Relaxed structures from a DFT study of an adlayer of PhEt on Mo(110)

They can include metastable forms and reference structures, such as a clean host or a free molecule. Learned potentials proposed many of the starting structures, and made any amorphous part.

A slab (C16H20Mo100), relaxed in rev-vdW-DF2 with the first 50 atoms held:
136
Lattice="13.6343 0 0 -4.5448 12.8545 0 0 0 27.5" pbc="T T F"
Mo 0 0 6
Mo 2.727 0 6
Mo 5.454 0 6
Mo 8.181 0 6
Mo 10.907 0 6
Mo -0.909 2.571 6
Mo 1.818 2.571 6
Mo 4.545 2.571 6
Mo 7.272 2.571 6
Mo 9.998 2.571 6
Mo -1.818 5.142 6
Mo 0.909 5.142 6
Mo 3.636 5.142 6
Mo 6.363 5.142 6
Mo 9.089 5.142 6
Mo -2.727 7.713 6
Mo 0 7.713 6
Mo 2.727 7.713 6
Mo 5.454 7.713 6
Mo 8.181 7.713 6
Mo -3.636 10.284 6
Mo -0.909 10.284 6
Mo 1.818 10.284 6
Mo 4.545 10.284 6
Mo 7.272 10.284 6
Mo 0.909 1.286 8.226
Mo 3.636 1.286 8.226
Mo 6.363 1.286 8.226
Mo 9.089 1.286 8.226
Mo 11.816 1.286 8.226
Mo 0 3.856 8.226
Mo 2.727 3.856 8.226
Mo 5.454 3.856 8.226
Mo 8.181 3.856 8.226
Mo 10.907 3.856 8.226
Mo -0.909 6.427 8.226
Mo 1.818 6.427 8.226
Mo 4.545 6.427 8.226
Mo 7.272 6.427 8.226
Mo 9.999 6.427 8.226
Mo -1.818 8.998 8.226
Mo 0.909 8.998 8.226
Mo 3.636 8.998 8.226
Mo 6.363 8.998 8.226
Mo 9.089 8.998 8.226
Mo -2.727 11.569 8.226
Mo 0 11.569 8.226
Mo 2.727 11.569 8.226
Mo 5.454 11.569 8.226
Mo 8.181 11.569 8.226
Mo 13.632 0.002 10.447
Mo 1.814 2.578 10.445
Mo 7.265 2.571 10.441
Mo 11.807 5.133 10.449
Mo -0.01 7.716 10.44
Mo 5.446 7.712 10.447
Mo 7.269 10.286 10.448
Mo 6.369 12.85 10.444
Mo 2.726 0.007 10.468
Mo 8.171 0.005 10.471
Mo -0.906 2.575 10.454
Mo 4.552 2.558 10.458
Mo 9.988 2.58 10.471
Mo 3.655 5.129 10.453
Mo 6.378 5.139 10.459
Mo 0.901 5.154 10.46
Mo 9.091 5.16 10.453
Mo 2.711 7.717 10.458
Mo 8.165 7.717 10.463
Mo 10.907 7.697 10.458
Mo -3.622 10.276 10.468
Mo -0.893 10.282 10.462
Mo 1.816 10.299 10.452
Mo 4.544 10.279 10.451
Mo 0.895 12.85 10.452
Mo 9.153 1.248 12.606
Mo 0.892 1.287 12.61
Mo 3.602 1.32 12.583
Mo 11.821 1.277 12.601
Mo 0.004 3.847 12.588
Mo 2.691 3.863 12.586
Mo 10.927 3.851 12.581
Mo 1.865 6.404 12.608
Mo 9.975 6.44 12.573
Mo 4.526 6.461 12.584
Mo 7.241 6.451 12.595
Mo 3.65 9.007 12.585
Mo 6.357 9.016 12.612
Mo 9.052 9.021 12.583
Mo -2.768 11.601 12.577
Mo -0.006 11.589 12.608
Mo 2.75 11.557 12.569
Mo 5.466 11.569 12.604
Mo 8.166 11.578 12.61
Mo 6.353 1.303 12.679
Mo 5.42 3.882 12.738
Mo 8.17 3.854 12.68
Mo -0.917 6.445 12.671
Mo -1.86 9.018 12.729
Mo 0.898 8.982 12.67
C 8.002 2.146 14.571
C 0.703 7.286 14.596
H 0.39 11.605 14.726
H 8.893 1.521 14.833
C 6.976 4.369 14.83
C 6.72 1.496 14.865
C 5.554 2.32 14.909
C 8.183 3.579 14.856
C 5.655 3.765 14.931
C -0.581 6.631 14.855
H 1.597 6.674 14.863
C -1.749 7.46 14.855
C 0.846 8.716 14.876
C -1.642 8.906 14.94
C -0.332 9.528 14.931
H 7.057 5.413 15.167
H 10.938 7.022 15.192
H 6.712 0.512 15.337
H 4.613 1.881 15.26
H 10.301 3.582 15.257
H -0.606 5.648 15.33
H 1.779 9.082 15.309
H 4.85 4.338 15.397
H -2.467 9.459 15.397
C -0.242 10.959 15.412
H -1.248 11.404 15.429
H 9.483 5.133 15.547
C 9.374 4.04 15.667
H 1.477 10.8 16.765
C 0.422 11.109 16.788
H 0.381 12.156 17.121
C 9.246 3.682 17.154
H 9.169 2.592 17.291
H -0.101 10.489 17.531
H 8.347 4.143 17.59
H 10.122 4.033 17.719

A slab (C32H40Mo100), relaxed in rev-vdW-DF2 with the first 50 atoms held:
172
Lattice="13.6343 0 0 -4.5448 12.8545 0 0 0 27.5" pbc="T T F"
Mo 0 0 6
Mo 2.727 0 6
Mo 5.454 0 6
Mo 8.181 0 6
Mo 10.907 0 6
Mo -0.909 2.571 6
Mo 1.818 2.571 6
Mo 4.545 2.571 6
Mo 7.272 2.571 6
Mo 9.998 2.571 6
Mo -1.818 5.142 6
Mo 0.909 5.142 6
Mo 3.636 5.142 6
Mo 6.363 5.142 6
Mo 9.089 5.142 6
Mo -2.727 7.713 6
Mo 0 7.713 6
Mo 2.727 7.713 6
Mo 5.454 7.713 6
Mo 8.181 7.713 6
Mo -3.636 10.284 6
Mo -0.909 10.284 6
Mo 1.818 10.284 6
Mo 4.545 10.284 6
Mo 7.272 10.284 6
Mo 0.909 1.286 8.226
Mo 3.636 1.286 8.226
Mo 6.363 1.286 8.226
Mo 9.089 1.286 8.226
Mo 11.816 1.286 8.226
Mo 0 3.856 8.226
Mo 2.727 3.856 8.226
Mo 5.454 3.856 8.226
Mo 8.181 3.856 8.226
Mo 10.907 3.856 8.226
Mo -0.909 6.427 8.226
Mo 1.818 6.427 8.226
Mo 4.545 6.427 8.226
Mo 7.272 6.427 8.226
Mo 9.999 6.427 8.226
Mo -1.818 8.998 8.226
Mo 0.909 8.998 8.226
Mo 3.636 8.998 8.226
Mo 6.363 8.998 8.226
Mo 9.089 8.998 8.226
Mo -2.727 11.569 8.226
Mo 0 11.569 8.226
Mo 2.727 11.569 8.226
Mo 5.454 11.569 8.226
Mo 8.181 11.569 8.226
Mo 5.453 0.011 10.43
Mo 1.791 2.575 10.45
Mo 7.275 2.555 10.447
Mo 12.724 2.559 10.436
Mo 0.917 5.14 10.43
Mo 9.081 5.143 10.43
Mo -2.725 7.725 10.436
Mo 2.724 7.729 10.447
Mo 8.207 7.709 10.45
Mo -0.911 10.285 10.435
Mo 4.546 10.273 10.43
Mo 6.365 12.853 10.435
Mo 0 0.005 10.467
Mo 4.525 2.592 10.481
Mo 10.003 2.569 10.476
Mo -1.818 5.142 10.468
Mo 6.376 5.116 10.455
Mo 3.623 5.168 10.455
Mo -0.004 7.716 10.476
Mo 5.474 7.692 10.481
Mo 1.806 10.299 10.469
Mo 7.253 10.288 10.453
Mo 9.998 10.279 10.467
Mo 3.648 12.839 10.469
Mo -1.799 12.851 10.453
Mo 2.727 11.569 12.53
Mo 0.968 1.296 12.565
Mo 3.665 1.315 12.554
Mo 6.374 1.281 12.575
Mo 9.076 1.276 12.648
Mo 5.474 3.872 12.57
Mo 10.92 3.859 12.554
Mo -0.921 6.425 12.554
Mo 4.525 6.412 12.57
Mo 0.922 9.008 12.648
Mo 3.625 9.003 12.574
Mo 6.334 8.969 12.554
Mo 9.031 8.988 12.565
Mo -2.728 11.587 12.638
Mo 8.182 11.552 12.639
Mo 11.819 1.283 12.707
Mo 0.004 3.872 12.67
Mo 8.181 3.875 12.713
Mo 1.818 6.41 12.711
Mo 9.996 6.413 12.669
Mo -1.82 9.001 12.707
Mo 5.439 11.543 12.72
Mo 0.014 11.595 12.72
Mo 2.738 3.834 12.752
Mo 7.261 6.45 12.753
C 9.758 4.697 14.641
C 0.242 5.588 14.641
C 9.482 0.103 14.745
C 1.217 3.313 14.749
C 8.786 6.973 14.745
C 0.516 10.182 14.745
C 10.369 1.264 14.771
C 0.048 4.157 14.846
C 7.306 4.982 14.848
C 2.695 5.306 14.844
C 9.954 6.129 14.844
C -0.37 9.022 14.771
C -2.324 10.541 14.782
C 6.886 11.447 14.784
C -1.433 11.693 14.783
C 7.777 12.598 14.782
C 11.792 1.079 14.917
C 2.581 3.85 14.913
C 8.445 4.106 14.891
H 10.63 4.076 14.919
H -0.63 6.209 14.919
C 1.555 6.181 14.889
C 7.421 6.439 14.913
C -1.794 9.206 14.917
C -0.002 11.526 14.931
C 5.455 11.614 14.931
H 8.46 0.257 15.11
H 1.101 2.267 15.079
H 8.903 8.021 15.074
H 1.538 10.029 15.11
H 7.295 10.495 15.138
H -3.349 10.689 15.138
H 8.802 12.45 15.139
H -1.842 12.645 15.137
H 9.965 2.183 15.188
H 6.353 4.571 15.204
H 3.648 5.719 15.198
H 0.034 8.102 15.188
H 8.342 3.153 15.413
H -0.835 3.809 15.385
H 10.837 6.476 15.384
H 1.658 7.134 15.412
H 5.08 0.675 15.496
H 12.375 1.826 15.457
H -2.376 8.459 15.457
H 4.919 9.611 15.499
H 3.591 10.766 15.535
H 1.862 12.373 15.54
H 3.453 2.017 15.574
H 4.568 3.379 15.597
H 5.437 6.91 15.605
H 6.548 8.274 15.564
C 3.525 3.092 15.821
C 6.481 7.201 15.821
C 4.662 10.647 15.781
C 0.79 12.494 15.782
C 3.225 3.308 17.31
C 6.791 6.998 17.31
C 4.88 10.86 17.285
C 0.566 12.285 17.285
H 7.821 7.308 17.543
H 2.195 3.003 17.553
H 3.331 4.37 17.582
H 6.691 5.938 17.591
H 5.937 10.711 17.554
H 0.843 11.263 17.587
H 4.598 11.881 17.583
H -0.491 12.439 17.55
H 5.717 0.136 17.875
H 3.912 2.723 17.941
H 6.106 7.585 17.941
H 4.275 10.153 17.874

A slab (C32H40Mo100), relaxed in rev-vdW-DF2 with the first 50 atoms held:
172
Lattice="13.6343 0 0 -4.5448 12.8545 0 0 0 27.5" pbc="T T F"
Mo 0 0 6
Mo 2.727 0 6
Mo 5.454 0 6
Mo 8.181 0 6
Mo 10.907 0 6
Mo -0.909 2.571 6
Mo 1.818 2.571 6
Mo 4.545 2.571 6
Mo 7.272 2.571 6
Mo 9.998 2.571 6
Mo -1.818 5.142 6
Mo 0.909 5.142 6
Mo 3.636 5.142 6
Mo 6.363 5.142 6
Mo 9.089 5.142 6
Mo -2.727 7.713 6
Mo 0 7.713 6
Mo 2.727 7.713 6
Mo 5.454 7.713 6
Mo 8.181 7.713 6
Mo -3.636 10.284 6
Mo -0.909 10.284 6
Mo 1.818 10.284 6
Mo 4.545 10.284 6
Mo 7.272 10.284 6
Mo 0.909 1.286 8.226
Mo 3.636 1.286 8.226
Mo 6.363 1.286 8.226
Mo 9.089 1.286 8.226
Mo 11.816 1.286 8.226
Mo 0 3.856 8.226
Mo 2.727 3.856 8.226
Mo 5.454 3.856 8.226
Mo 8.181 3.856 8.226
Mo 10.907 3.856 8.226
Mo -0.909 6.427 8.226
Mo 1.818 6.427 8.226
Mo 4.545 6.427 8.226
Mo 7.272 6.427 8.226
Mo 9.999 6.427 8.226
Mo -1.818 8.998 8.226
Mo 0.909 8.998 8.226
Mo 3.636 8.998 8.226
Mo 6.363 8.998 8.226
Mo 9.089 8.998 8.226
Mo -2.727 11.569 8.226
Mo 0 11.569 8.226
Mo 2.727 11.569 8.226
Mo 5.454 11.569 8.226
Mo 8.181 11.569 8.226
Mo 8.168 0.005 10.433
Mo 1.823 2.574 10.432
Mo 9.995 2.59 10.441
Mo 3.64 5.148 10.43
Mo 11.8 5.144 10.437
Mo -2.719 7.691 10.447
Mo -0.006 7.721 10.429
Mo 5.451 7.717 10.436
Mo 1.828 10.279 10.448
Mo 7.276 10.286 10.437
Mo 9.083 12.842 10.433
Mo 2.704 0.007 10.457
Mo 10.896 0.009 10.46
Mo -0.902 2.565 10.459
Mo 4.555 2.575 10.472
Mo 7.296 2.564 10.451
Mo 0.911 5.143 10.466
Mo 6.349 5.141 10.47
Mo 9.072 5.153 10.471
Mo 2.726 7.713 10.475
Mo 8.169 7.729 10.467
Mo -3.608 10.268 10.48
Mo -0.882 10.284 10.46
Mo 4.541 10.283 10.48
Mo 0.894 12.845 10.477
Mo 5.452 3.837 12.547
Mo 11.806 1.29 12.572
Mo -0.065 3.846 12.578
Mo 10.925 3.846 12.561
Mo 8.173 3.853 12.613
Mo 1.802 6.396 12.553
Mo 7.298 6.437 12.641
Mo 10.008 6.455 12.597
Mo 9.102 9.04 12.556
Mo -2.733 11.594 12.578
Mo -0.029 11.56 12.567
Mo 5.505 11.58 12.56
Mo 8.173 11.593 12.57
Mo 0.888 1.3 12.693
Mo 3.634 1.295 12.746
Mo 6.344 1.288 12.718
Mo 9.109 1.285 12.684
Mo 2.707 3.839 12.664
Mo -0.902 6.428 12.681
Mo 4.536 6.413 12.698
Mo -1.841 9.015 12.749
Mo 0.884 8.987 12.692
Mo 3.642 8.996 12.655
Mo 6.375 9.016 12.746
Mo 2.736 11.605 12.688
C 0.956 2.934 14.604
C 0.606 7.189 14.649
C 4.384 12.423 14.58
H 7.854 4.04 14.74
C -1.861 7.377 14.727
C 2.043 0.741 14.815
C 2.233 3.625 14.839
C 6.083 6.365 14.772
C 6.924 7.558 14.757
C 4.061 7.778 14.765
C 4.905 8.972 14.765
C -0.453 9.423 14.837
C 3.066 11.83 14.845
H 5.259 11.781 14.815
C 1.955 12.74 14.833
C 9.154 0.972 14.904
C 6.686 1.327 14.906
C 3.359 1.368 14.917
C 0.822 1.502 14.883
C 8.046 1.861 14.938
C 3.421 2.821 14.864
H 0.049 3.522 14.869
C -0.685 6.546 14.859
C 4.658 6.476 14.916
H 1.479 6.57 14.926
C 0.746 8.629 14.872
C -1.795 8.843 14.905
C 6.343 8.876 14.95
H 6.528 5.436 15.13
H 10.819 6.923 15.052
H 7.951 7.441 15.12
H -2.558 12.55 15.149
H 4.34 3.289 15.235
H 3.057 7.884 15.168
H 4.463 9.873 15.186
H -0.377 10.455 15.203
H 0.997 12.352 15.194
H 10.111 1.287 15.325
H 12.35 1.461 15.28
H 5.912 1.905 15.414
C 8.28 3.259 15.445
H 2.225 4.575 15.377
H -0.751 5.587 15.376
H 4.107 5.684 15.425
H 1.605 9.028 15.416
H 2.969 10.914 15.434
H 4.126 0.837 15.485
H 9.364 3.451 15.481
H 8.619 12.751 15.476
H 9.836 9.042 15.59
H 8.089 9.946 15.594
H -2.888 10.548 15.641
C 13.275 0.981 15.666
C -2.808 9.464 15.838
H 6.594 10.84 15.789
C 7.035 9.835 15.895
H 6.551 3.505 16.78
C 7.649 3.56 16.811
C -0.237 1.243 17.173
H 7.926 4.569 17.15
C -2.492 9.217 17.319
H -0.157 2.322 17.381
C 6.943 9.386 17.359
H -2.442 8.138 17.536
H 7.428 8.408 17.503
H 0.662 0.755 17.582
H 8.002 2.833 17.558
H -1.521 9.657 17.593
H 12.52 0.855 17.714
H 5.892 9.289 17.676
H -3.263 9.66 17.968
H 7.435 10.111 18.025

A slab (C32H40Mo100), relaxed in rev-vdW-DF2 with the first 50 atoms held:
172
Lattice="13.6343 0 0 -4.5448 12.8545 0 0 0 27.5" pbc="T T F"
Mo 0 0 6
Mo 2.727 0 6
Mo 5.454 0 6
Mo 8.181 0 6
Mo 10.907 0 6
Mo -0.909 2.571 6
Mo 1.818 2.571 6
Mo 4.545 2.571 6
Mo 7.272 2.571 6
Mo 9.998 2.571 6
Mo -1.818 5.142 6
Mo 0.909 5.142 6
Mo 3.636 5.142 6
Mo 6.363 5.142 6
Mo 9.089 5.142 6
Mo -2.727 7.713 6
Mo 0 7.713 6
Mo 2.727 7.713 6
Mo 5.454 7.713 6
Mo 8.181 7.713 6
Mo -3.636 10.284 6
Mo -0.909 10.284 6
Mo 1.818 10.284 6
Mo 4.545 10.284 6
Mo 7.272 10.284 6
Mo 0.909 1.286 8.226
Mo 3.636 1.286 8.226
Mo 6.363 1.286 8.226
Mo 9.089 1.286 8.226
Mo 11.816 1.286 8.226
Mo 0 3.856 8.226
Mo 2.727 3.856 8.226
Mo 5.454 3.856 8.226
Mo 8.181 3.856 8.226
Mo 10.907 3.856 8.226
Mo -0.909 6.427 8.226
Mo 1.818 6.427 8.226
Mo 4.545 6.427 8.226
Mo 7.272 6.427 8.226
Mo 9.999 6.427 8.226
Mo -1.818 8.998 8.226
Mo 0.909 8.998 8.226
Mo 3.636 8.998 8.226
Mo 6.363 8.998 8.226
Mo 9.089 8.998 8.226
Mo -2.727 11.569 8.226
Mo 0 11.569 8.226
Mo 2.727 11.569 8.226
Mo 5.454 11.569 8.226
Mo 8.181 11.569 8.226
Mo 8.184 0.001 10.431
Mo 1.831 2.573 10.434
Mo 10.002 2.576 10.436
Mo 3.646 5.132 10.431
Mo 11.803 5.137 10.434
Mo -0.003 7.714 10.434
Mo 5.464 7.71 10.431
Mo 1.822 10.293 10.433
Mo 7.27 10.295 10.447
Mo 9.09 12.834 10.427
Mo 2.704 0.004 10.455
Mo 10.9 0.014 10.465
Mo -0.898 2.562 10.466
Mo 4.549 2.579 10.463
Mo 7.29 2.566 10.457
Mo 0.915 5.138 10.471
Mo 6.338 5.143 10.452
Mo 9.063 5.162 10.483
Mo -2.715 7.692 10.46
Mo 2.729 7.71 10.467
Mo 8.171 7.739 10.457
Mo -3.608 10.261 10.49
Mo -0.887 10.28 10.461
Mo 4.541 10.286 10.477
Mo 0.898 12.853 10.483
Mo 6.363 1.282 12.636
Mo 11.841 1.282 12.554
Mo 10.927 3.847 12.576
Mo -0.062 3.856 12.579
Mo 5.489 3.859 12.572
Mo 8.209 3.881 12.554
Mo 1.83 6.39 12.561
Mo 10.022 6.437 12.573
Mo 3.621 8.987 12.555
Mo 9.079 8.994 12.583
Mo -0.038 11.548 12.556
Mo -2.727 11.578 12.594
Mo 8.174 11.581 12.564
Mo 0.906 1.283 12.676
Mo 9.098 1.312 12.722
Mo 2.712 3.824 12.686
Mo -0.897 6.428 12.701
Mo 4.548 6.437 12.674
Mo 0.9 8.98 12.672
Mo 6.368 8.976 12.702
Mo 2.741 11.555 12.707
Mo 5.478 11.588 12.651
Mo 3.667 1.287 12.752
Mo 7.283 6.396 12.758
Mo -1.825 9.014 12.778
C 1.01 2.929 14.595
C 0.664 7.163 14.635
C 4.786 8.167 14.649
C 6.769 0.139 14.747
C 7.592 1.345 14.744
C 2.059 0.709 14.767
C 5.771 5.902 14.765
C -1.788 7.429 14.815
C 7.246 7.896 14.817
C -0.319 9.432 14.822
C 4.265 11.606 14.772
C 5.086 12.813 14.764
C 3.381 1.317 14.921
C 9.028 1.268 14.932
C 0.851 1.492 14.852
C 3.462 2.765 14.906
H 0.109 3.529 14.855
C 2.293 3.591 14.867
C 7.134 6.439 14.916
H 1.534 6.529 14.894
C -0.64 6.564 14.885
C 4.597 6.735 14.856
C 0.853 8.595 14.853
H 3.916 8.792 14.927
C 6.1 8.762 14.879
C -1.681 8.891 14.941
C 2.833 11.701 14.913
H 5.744 0.229 15.103
H 7.125 2.269 15.104
H 5.668 4.861 15.105
H -2.566 12.518 15.098
H 6.109 12.715 15.143
H 12.386 1.41 15.243
H 10.892 7.005 15.156
H 8.196 8.315 15.171
H -0.203 10.468 15.177
H 4.717 10.705 15.181
H 4.387 3.2 15.296
H 2.301 4.545 15.398
H -0.724 5.594 15.378
H 3.716 6.371 15.387
H 1.746 8.938 15.38
H 6.212 9.711 15.407
H 4.116 0.771 15.517
H 9.344 3.297 15.532
H 2.292 10.924 15.454
H 8.696 12.737 15.509
H 10.779 2.301 15.618
H 9.111 5.939 15.621
H 9.96 9.293 15.646
C -0.316 0.977 15.655
H 7.938 4.626 15.682
H -2.58 10.665 15.748
C 9.697 2.293 15.818
C 8.058 5.708 15.863
C -2.637 9.574 15.9
C -0.211 1.311 17.149
C 9.436 2.044 17.309
H -0.177 2.4 17.307
C 7.773 6.023 17.337
C -2.344 9.235 17.367
H 8.359 2.09 17.535
H 7.925 7.092 17.549
H -2.439 8.153 17.548
H 0.706 0.88 17.58
H 9.799 1.049 17.612
H 6.731 5.776 17.597
H -1.319 9.53 17.642
H 12.562 0.913 17.706
H 9.947 2.796 17.93
H 8.436 5.446 18
H -3.042 9.755 18.041

A slab (C32H40Mo100), relaxed in rev-vdW-DF2 with the first 50 atoms held:
172
Lattice="13.6343 0 0 -4.5448 12.8545 0 0 0 27.5" pbc="T T F"
Mo 0 0 6
Mo 2.727 0 6
Mo 5.454 0 6
Mo 8.181 0 6
Mo 10.907 0 6
Mo -0.909 2.571 6
Mo 1.818 2.571 6
Mo 4.545 2.571 6
Mo 7.272 2.571 6
Mo 9.998 2.571 6
Mo -1.818 5.142 6
Mo 0.909 5.142 6
Mo 3.636 5.142 6
Mo 6.363 5.142 6
Mo 9.089 5.142 6
Mo -2.727 7.713 6
Mo 0 7.713 6
Mo 2.727 7.713 6
Mo 5.454 7.713 6
Mo 8.181 7.713 6
Mo -3.636 10.284 6
Mo -0.909 10.284 6
Mo 1.818 10.284 6
Mo 4.545 10.284 6
Mo 7.272 10.284 6
Mo 0.909 1.286 8.226
Mo 3.636 1.286 8.226
Mo 6.363 1.286 8.226
Mo 9.089 1.286 8.226
Mo 11.816 1.286 8.226
Mo 0 3.856 8.226
Mo 2.727 3.856 8.226
Mo 5.454 3.856 8.226
Mo 8.181 3.856 8.226
Mo 10.907 3.856 8.226
Mo -0.909 6.427 8.226
Mo 1.818 6.427 8.226
Mo 4.545 6.427 8.226
Mo 7.272 6.427 8.226
Mo 9.999 6.427 8.226
Mo -1.818 8.998 8.226
Mo 0.909 8.998 8.226
Mo 3.636 8.998 8.226
Mo 6.363 8.998 8.226
Mo 9.089 8.998 8.226
Mo -2.727 11.569 8.226
Mo 0 11.569 8.226
Mo 2.727 11.569 8.226
Mo 5.454 11.569 8.226
Mo 8.181 11.569 8.226
Mo 5.447 -0.001 10.432
Mo -0.89 2.583 10.424
Mo 4.572 2.565 10.448
Mo 7.271 2.583 10.441
Mo 0.911 5.137 10.431
Mo 9.059 5.143 10.447
Mo 2.727 7.713 10.437
Mo 8.19 7.71 10.429
Mo 10.892 7.739 10.44
Mo 4.551 10.272 10.439
Mo 6.366 12.838 10.439
Mo 13.625 0.015 10.467
Mo 1.844 2.548 10.479
Mo 10.005 2.562 10.453
Mo 3.618 5.141 10.46
Mo 6.342 5.139 10.457
Mo 11.797 5.159 10.459
Mo 0.004 7.709 10.461
Mo 5.455 7.711 10.483
Mo -3.641 10.304 10.479
Mo -0.905 10.269 10.459
Mo 1.825 10.286 10.476
Mo 7.271 10.277 10.475
Mo -1.807 12.829 10.459
Mo 3.644 12.846 10.475
Mo -0.918 6.406 12.532
Mo 0.88 1.285 12.595
Mo 9.083 1.353 12.576
Mo 2.688 3.828 12.553
Mo 5.418 3.845 12.586
Mo 8.223 3.845 12.585
Mo 0.005 3.861 12.563
Mo 10.949 3.858 12.554
Mo -1.808 8.978 12.6
Mo 0.916 9.006 12.641
Mo 6.362 8.983 12.569
Mo -2.72 11.586 12.578
Mo 2.771 11.591 12.559
Mo 6.375 1.275 12.68
Mo 11.808 1.332 12.671
Mo 1.784 6.418 12.717
Mo 4.514 6.38 12.65
Mo 7.278 6.409 12.685
Mo 10.032 6.403 12.705
Mo 3.656 8.998 12.718
Mo 9.085 8.959 12.695
Mo 0 11.597 12.705
Mo 5.51 11.591 12.698
Mo 8.214 11.551 12.732
Mo 3.618 1.305 12.752
C 10.325 0.739 14.589
C 7.494 7.964 14.639
C 5.149 1.885 14.708
C 8.573 5.744 14.712
C 1.277 7.863 14.738
C 1.617 12.482 14.654
C 12.774 0.588 14.754
H 9.435 1.363 14.837
C 3.175 6.297 14.784
C 4.095 7.427 14.792
C 2.19 9 14.777
H -1.953 9.206 14.8
C -0.846 12.726 14.845
C 6.33 1.06 14.856
C 3.791 1.332 14.906
C 11.598 1.421 14.85
C 9.883 6.371 14.897
C 1.749 6.503 14.925
C 7.369 6.526 14.855
C 9.969 7.815 14.934
H 6.612 8.551 14.947
C 8.785 8.625 14.882
C 3.604 8.776 14.932
C 0.308 11.865 14.88
H 2.496 11.87 14.933
C 8.137 11.99 14.917
C 5.63 12.161 14.878
H 5.254 2.941 15.023
H 8.51 4.681 15.005
C 6.828 11.389 14.973
H 0.09 1.044 15.076
H 3.56 5.339 15.148
H 0.258 8.044 15.09
H 10.842 3.396 15.216
H 5.091 7.245 15.188
H 1.806 9.932 15.184
H -1.792 12.301 15.209
H 7.206 1.449 15.378
H -1.039 3.222 15.439
H 10.678 5.795 15.379
H 6.521 6.09 15.384
H 8.786 9.567 15.428
H 6.755 10.392 15.405
H 0.224 10.923 15.428
H 8.969 11.486 15.416
H 4.738 11.814 15.406
H 1.173 4.515 15.49
H -0.146 5.68 15.484
H -1.631 7.6 15.523
C -2.38 8.405 15.473
H 4.207 9.514 15.464
C 11.629 2.718 15.619
H 2.881 3.152 15.562
H 1.836 1.743 15.704
C 2.876 2.084 15.848
C 0.919 5.555 15.761
H -3.158 9.958 16.812
C -2.517 9.065 16.85
C 11.41 2.526 17.126
H -1.531 9.377 17.227
C 3.277 1.933 17.32
H 10.437 2.051 17.327
C 1.101 5.771 17.268
H 4.302 2.297 17.489
H 3.244 0.877 17.63
H 12.193 1.88 17.553
H 2.15 5.612 17.564
H 0.824 6.797 17.557
H 10.676 8.361 17.573
H 11.435 3.491 17.656
H 0.474 5.073 17.845
H 2.6 2.503 17.976
